Relaxed structures: R-3m B13C2(0001) on C2/c CaAl4O7(110)

3 cells of B13C2(0001) on 2 of CaAl4O7(110), with [11-20] along [001]; the film is strained by +4.7% and −4.9% in the plane and +0.3% along its normal. The learned potential PET-MAD placed the film on the substrate, for up to three pairs of terminations. DFT then relaxed up to 6 Å on each side of the interface, with the rest of the substrate held and the rest of the film rigid, and the same atoms of each slab alone.

The interface (48 Al, 117 B, 18 C, 12 Ca and 84 O atoms), relaxed in r2SCAN+rVV10:
279
Lattice="5.441 0 0 1.7627 15.1487 0 0 0 46.08" pbc="T T F"
O 2.702 5.923 6.6
O 6.304 13.498 6.6
Al 4.141 5.222 7.081
Al 2.302 12.797 7.081
O 2.099 1.911 7.226
O 5.701 9.486 7.226
O 5.363 6.343 7.359
O 3.524 13.918 7.359
Ca 0.384 0.714 7.551
Ca 3.986 8.288 7.551
Al 1.546 6.052 7.911
Al 5.148 13.627 7.911
O 4.189 3.77 7.991
O 2.35 11.344 7.991
Al 2.567 2.975 8.439
Al 6.169 10.549 8.439
O 1.46 4.41 8.697
O 5.062 11.985 8.697
O 2.264 7.305 8.875
O 5.865 14.879 8.875
Al 5.374 3.699 9.356
Al 3.535 11.273 9.356
O 0.314 2.017 9.583
O 3.916 9.591 9.583
O 3.052 2.376 10.04
O 1.213 9.95 10.04
Al 3.607 0.711 10.211
Al 1.768 8.286 10.211
O 4.851 4.668 10.671
O 3.011 12.242 10.671
O 5.637 7.552 10.754
O 3.798 15.126 10.754
Al 0.885 1.298 11.077
Al 4.487 8.873 11.077
O 4.749 0.564 11.585
Al 5.534 5.973 11.584
O 2.91 8.138 11.585
Al 3.695 13.548 11.584
Ca 3.123 3.783 11.998
Ca 6.725 11.357 11.998
O 1.704 5.653 12.177
O 5.306 13.227 12.177
O 1.395 2.272 12.4
O 4.997 9.847 12.4
Al 2.81 6.856 12.829
Al 6.412 14.43 12.829
O 4.424 6.198 12.933
O 2.585 13.772 12.933
O 4.542 3.363 13.829
O 2.703 10.937 13.829
Al 0.715 2.705 13.933
Al 4.317 10.28 13.933
O 2.13 7.289 14.362
O 5.732 14.863 14.362
O 1.822 3.908 14.585
O 5.424 11.482 14.585
Ca 5.843 5.778 14.764
Ca 4.004 13.352 14.764
O 0.608 1.424 15.179
Al 3.436 3.602 15.176
O 4.21 8.998 15.179
Al 1.597 11.176 15.176
Al 4.481 0.691 15.687
Al 2.642 8.265 15.687
O 3.329 2.015 15.999
O 1.49 9.589 15.999
O 4.116 4.92 16.071
O 2.276 12.494 16.071
Al 1.76 1.302 16.534
Al 5.362 8.876 16.534
O 5.843 7.202 16.739
O 4.004 14.777 16.739
O 3.123 7.543 17.21
O 6.725 15.117 17.21
Al 3.604 5.869 17.416
Al 1.765 13.443 17.416
O 1.249 2.251 17.879
O 4.851 9.825 17.879
O 2.036 5.156 17.951
O 5.638 12.73 17.951
Al 0.884 6.48 18.262
Al 4.486 14.054 18.262
Al 1.929 3.569 18.773
O 4.756 5.747 18.77
Al 5.531 11.143 18.773
O 2.917 13.321 18.77
Ca 4.962 1.393 19.185
Ca 3.123 8.967 19.185
O 3.543 3.262 19.365
O 1.704 10.837 19.365
O 1.395 7.456 19.587
O 4.997 15.031 19.587
Al 4.649 4.465 20.017
Al 2.81 12.04 20.017
O 0.822 3.808 20.121
O 4.424 11.382 20.121
O 0.94 0.973 21.016
O 4.542 8.547 21.016
Al 2.554 0.315 21.12
Al 6.156 7.889 21.12
O 3.97 4.899 21.55
O 2.13 12.473 21.55
O 3.661 1.518 21.772
O 1.822 9.092 21.772
Ca 2.242 3.388 21.951
Ca 5.843 10.962 21.951
Al 5.282 1.242 22.349
O 4.252 14.145 22.337
O 6.03 6.616 22.409
Al 3.431 8.779 22.36
Al 4.473 5.871 22.893
Al 2.672 13.431 22.883
O 0.48 2.612 23.175
O 3.297 7.174 23.155
O 4.058 10.148 23.21
O 7.014 14.806 23.163
Al 5.448 14.071 23.655
Al 1.748 6.529 23.767
O 6.004 12.431 23.907
O 2.042 4.798 24.017
O 3.197 12.745 24.425
O 4.756 5.118 24.492
Al 5.647 3.55 24.6
Al 3.623 11.057 24.599
O 4.991 15.062 24.971
O 1.214 7.465 25.107
O 4.093 2.809 25.268
O 2.112 10.424 25.383
Al 2.877 4.125 25.459
Al 6.429 11.835 25.522
O 1.422 3.097 25.813
O 4.903 10.959 25.814
Al 3.959 1.17 25.905
O 3.757 8.375 25.986
Al 2.05 8.699 26.015
Ca 3.323 14.18 26.39
Ca 4.925 6.517 26.534
O 5.5 0.887 26.738
O 6.736 13.031 26.758
O 2.985 5.174 26.882
Al 4.668 9.58 26.853
O 2.751 1.111 27.178
Al 1.251 2.1 27.308
O 6.257 8.72 27.343
B 6.639 13.626 28.076
B 2.309 5.219 28.165
B 5.171 0.145 28.291
B 3.322 0.264 28.334
B 1.193 3.8 28.548
B 6.036 5.247 28.613
B 3.123 10.349 28.745
B 3.878 8.911 28.803
B 5.942 8.874 28.781
B 4.735 10.231 28.842
B 4.021 14.271 29.048
B 5.072 3.943 29.16
B 3.031 5.987 29.531
B 3.912 7.47 29.546
B 6.465 12.722 29.528
B 0.662 0.934 29.588
B 1.553 2.466 29.612
B 4.886 6.033 29.594
B 1.989 11.197 29.587
B 2.53 0.976 29.691
B 5.678 11.22 29.657
C 1.128 8.379 30.128
C 4.286 3.286 30.234
C 3.694 13.429 30.236
B 2.438 7.435 30.51
B 3.019 2.425 30.6
B 5.37 7.468 30.639
B 5.005 12.549 30.599
B 2.428 12.591 30.62
B 5.557 2.349 30.68
B 4.036 4.864 30.678
B 6.542 9.942 30.696
B 3.448 14.992 30.73
B 2.561 5.72 31.231
B 3.868 8.276 31.21
B 6.366 13.377 31.23
B 0.207 0.67 31.282
B 3.067 0.735 31.324
B 1.52 3.224 31.268
B 5.43 5.756 31.286
B 2.487 10.836 31.273
B 5.074 10.806 31.284
C 1.298 4.82 31.542
C 3.789 9.894 31.536
C 6.14 14.952 31.553
B 0.686 2.058 32.345
B 2.488 2.115 32.314
B 4.006 5.556 32.336
B 3.015 7.128 32.274
B 4.841 7.146 32.303
B 1.858 12.221 32.289
B 5.501 12.207 32.312
B 1.655 0.505 32.369
B 6.495 10.623 32.353
B 1.398 4.941 32.978
B 3.799 9.99 32.978
B 6.2 15.04 32.978
B 3.372 2.717 33.637
B 5.132 2.738 33.625
B 4.168 4.332 33.619
B 2.092 7.788 33.625
B 5.773 7.767 33.637
B 1.129 9.382 33.619
B 2.733 12.816 33.637
B 4.493 12.837 33.625
B 3.53 14.432 33.619
C 1.435 5 34.416
C 3.836 10.05 34.416
C 6.237 15.099 34.416
B 4.31 1.548 34.693
B 2.748 4.098 34.693
B 5.589 4.122 34.699
B 1.271 6.597 34.693
B 5.149 9.147 34.693
B 2.549 9.172 34.699
B 3.672 11.647 34.693
B 2.11 14.197 34.693
B 4.95 14.222 34.699
B 2.842 2.385 35.294
B 5.684 2.408 35.303
B 4.122 4.96 35.304
B 5.244 7.435 35.294
B 2.644 7.458 35.303
B 6.523 10.009 35.304
B 2.204 12.485 35.294
B 5.045 12.508 35.303
B 3.484 15.059 35.304
C 1.554 1.506 35.668
C 3.956 6.556 35.668
C 6.357 11.605 35.668
B 3.316 3.759 36.348
B 5.073 3.792 36.336
B 2.033 8.842 36.336
B 5.717 8.809 36.348
B 2.678 13.858 36.348
B 4.434 13.892 36.336
B 4.268 2.217 36.363
B 1.228 7.266 36.363
B 3.629 12.316 36.363
B 1.445 1.465 37.131
B 3.846 6.515 37.131
B 6.248 11.564 37.131
B 4.419 0.963 37.584
B 0.576 4.448 37.604
B 2.333 4.482 37.593
B 1.379 6.013 37.584
B 2.977 9.498 37.604
B 4.734 9.532 37.593
B 3.781 11.062 37.584
B 5.378 14.548 37.604
B 7.136 14.581 37.593
C 1.675 1.663 38.581
B 1.529 3.257 38.632
C 4.076 6.713 38.581
B 3.93 8.307 38.632
C 6.477 11.762 38.581
B 6.332 13.356 38.632
B 0.379 0.776 38.678
B 3.01 0.763 38.652
B 2.78 5.826 38.678
B 5.411 5.813 38.652
B 2.372 10.862 38.652
B 5.181 10.876 38.678
B 4.347 1.747 39.126
B 2.976 4.059 39.13
B 1.308 6.796 39.126
B 5.377 9.109 39.13
B 3.709 11.846 39.126
B 2.337 14.159 39.13
B 5.448 4.072 39.165
B 2.408 9.121 39.165
B 4.809 14.171 39.165
C 4.23 3.236 39.459
C 1.19 8.285 39.459
C 3.591 13.335 39.459

The strained slab of R-3m B13C2(0001) alone (117 B and 18 C atoms), relaxed in r2SCAN+rVV10:
135
Lattice="5.441 0 0 1.7627 15.1487 0 0 0 24" pbc="T T F"
B 1.239 3.807 6.454
B 3.64 8.857 6.454
B 6.041 13.907 6.454
B 3.381 0.028 6.611
B 5.782 5.078 6.612
B 2.743 10.127 6.611
B 5.067 0.132 6.742
B 2.028 5.181 6.742
B 4.429 10.231 6.742
B 5.254 3.503 7.16
B 2.214 8.553 7.16
B 4.615 13.603 7.16
B 0.724 0.941 7.617
B 2.493 1.047 7.568
B 1.547 2.55 7.577
B 3.125 5.991 7.617
B 4.894 6.097 7.568
B 3.948 7.6 7.577
B 5.526 11.04 7.617
B 1.854 11.146 7.568
B 6.35 12.649 7.577
C 4.297 3.273 8.268
C 1.257 8.323 8.268
C 3.658 13.372 8.268
B 3.025 2.415 8.601
B 5.426 7.465 8.601
B 2.386 12.514 8.6
B 5.586 2.359 8.721
B 4.103 4.859 8.688
B 2.546 7.409 8.721
B 6.504 9.909 8.688
B 4.948 12.459 8.721
B 3.465 14.958 8.688
B 0.241 0.641 9.311
B 3.076 0.705 9.268
B 1.561 3.21 9.291
B 2.642 5.691 9.311
B 5.477 5.755 9.268
B 3.962 8.259 9.291
B 5.043 10.74 9.311
B 2.437 10.804 9.268
B 6.364 13.309 9.291
C 1.346 4.823 9.56
C 3.748 9.872 9.56
C 6.149 14.922 9.56
B 2.515 2.076 10.322
B 4.917 7.125 10.322
B 1.877 12.175 10.322
B 1.679 0.466 10.368
B 0.728 2.051 10.381
B 4.081 5.516 10.368
B 3.129 7.101 10.381
B 6.482 10.565 10.368
B 5.53 12.15 10.381
B 1.423 4.906 11.002
B 3.825 9.956 11.002
B 6.226 15.005 11.002
B 5.157 2.704 11.649
B 4.194 4.298 11.642
B 2.117 7.753 11.649
B 1.154 9.348 11.642
B 4.519 12.803 11.649
B 3.555 14.397 11.642
B 3.397 2.683 11.66
B 5.799 7.733 11.66
B 2.759 12.782 11.66
C 1.46 4.966 12.439
C 3.861 10.015 12.439
C 6.263 15.065 12.439
B 4.336 1.514 12.716
B 2.774 4.064 12.716
B 5.614 4.088 12.723
B 1.296 6.563 12.716
B 2.575 9.138 12.723
B 5.175 9.113 12.716
B 3.697 11.613 12.716
B 2.135 14.163 12.716
B 4.976 14.187 12.723
B 2.868 2.351 13.317
B 5.71 2.374 13.327
B 4.148 4.925 13.328
B 2.67 7.424 13.327
B 5.269 7.401 13.317
B 6.549 9.975 13.328
B 2.229 12.45 13.317
B 5.071 12.473 13.327
B 3.509 15.024 13.328
C 1.58 1.472 13.691
C 3.981 6.521 13.691
C 6.382 11.571 13.691
B 4.293 2.182 14.387
B 3.342 3.725 14.371
B 5.098 3.758 14.36
B 1.254 7.232 14.387
B 2.059 8.808 14.36
B 5.743 8.775 14.371
B 3.655 12.282 14.387
B 2.703 13.824 14.371
B 4.46 13.857 14.36
B 1.471 1.431 15.154
B 3.872 6.481 15.154
B 6.273 11.53 15.154
B 4.444 0.929 15.608
B 0.601 4.414 15.627
B 2.359 4.448 15.616
B 1.405 5.979 15.608
B 3.003 9.464 15.627
B 4.76 9.498 15.616
B 3.806 11.028 15.608
B 1.72 14.547 15.616
B 5.404 14.513 15.627
C 1.7 1.629 16.604
C 4.101 6.678 16.604
C 6.503 11.728 16.604
B 0.404 0.742 16.701
B 3.035 0.729 16.675
B 1.554 3.223 16.655
B 2.806 5.792 16.701
B 5.437 5.778 16.675
B 3.956 8.273 16.655
B 2.397 10.828 16.675
B 5.207 10.841 16.701
B 6.357 13.322 16.655
B 4.373 1.712 17.149
B 1.333 6.762 17.149
B 3.734 11.812 17.149
B 3.001 4.025 17.153
B 5.473 4.037 17.188
B 2.434 9.087 17.188
B 5.402 9.075 17.153
B 2.363 14.124 17.153
B 4.835 14.137 17.188
C 4.255 3.201 17.483
C 1.216 8.251 17.483
C 3.617 13.301 17.483
